Relaxed point defects in Rb2TeWTa2O12 (C2/m)

Each is one defect in a periodic cell, named by the atoms that it adds and removes. Nearby atoms may have rearranged, and its site needn't be the most stable one. Unless it was free, the lattice is the bulk crystal's, which may come from another functional.

One O vacancy (O47Rb8Ta8Te4W4), relaxed in r2SCAN:
71
Lattice="4.1487 -7.3368 -5.9551 8.2974 0 -11.9103 16.7216 -14.6737 -5.9467" pbc="T T T"
Rb 25.021 -18.303 -20.002
O 21.612 -14.711 -18.271
O 17.447 -12.363 -18.267
O 23.848 -16.358 -18.146
Te 24.912 -14.661 -17.853
Ta 21.677 -12.845 -17.856
Te 18.684 -10.992 -17.862
Ta 21.976 -16.607 -17.756
O 13.743 -8.598 -17.541
O 22.362 -18.469 -17.437
O 19.907 -12.496 -17.407
O 22.359 -13.393 -16.07
O 15.782 -12.278 -15.96
O 18.21 -11.012 -16.005
O 15.897 -9.6 -16.007
O 22.163 -16.052 -15.921
O 12.041 -7.546 -15.841
Rb 18.545 -14.764 -15.538
W 22.894 -21.898 -14.894
W 16.617 -10.88 -14.9
W 10.466 -7.326 -14.865
Rb 21.015 -18.095 -14.166
Rb 14.506 -7.29 -14.127
O 17.367 -12.377 -13.864
O 21.388 -14.681 -13.778
O 15.043 -10.904 -13.8
O 17.465 -9.705 -13.771
O 11.174 -6.004 -13.778
O 11.13 -8.717 -13.723
O 19.546 -13.353 -12.415
O 13.276 -12.289 -12.359
O 19.645 -16.086 -12.319
O 17.16 -14.794 -12.285
O 10.905 -3.617 -12.311
O 13.33 -9.565 -12.224
Ta 17.645 -12.914 -12.053
Te 20.853 -14.65 -11.931
Te 14.572 -10.98 -11.923
Ta 11.424 -9.139 -11.87
Ta 17.805 -16.582 -11.812
Ta 11.4 -5.458 -11.839
O 18.403 -18.482 -11.577
O 15.771 -12.431 -11.601
O 9.498 -5.888 -11.563
O 15.864 -9.655 -11.496
O 11.956 -7.292 -11.468
O 9.552 -8.645 -11.432
O 17.913 -13.401 -10.084
O 7.762 -7.238 -10.094
O 18.093 -16.102 -10.005
O 11.77 -12.375 -9.974
O 14.111 -11.029 -10.033
Rb 14.529 -14.658 -9.872
O 11.744 -9.681 -9.937
Rb 8.332 -3.504 -9.834
W 12.565 -10.991 -8.912
Rb 10.226 -7.152 -8.186
O 17.205 -14.756 -7.899
O 7.096 -8.62 -7.91
O 13.379 -12.425 -7.821
O 10.989 -11.095 -7.768
O 13.37 -9.751 -7.807
O 6.925 -5.943 -7.847
O 9.227 -9.575 -6.384
O 6.704 -3.627 -6.232
Ta 7.272 -9.091 -6.076
Ta 7.246 -5.472 -5.876
O 7.903 -7.294 -5.628
O 11.771 -9.79 -5.486
O 5.418 -5.928 -5.494
Rb 4.178 -3.508 -3.697
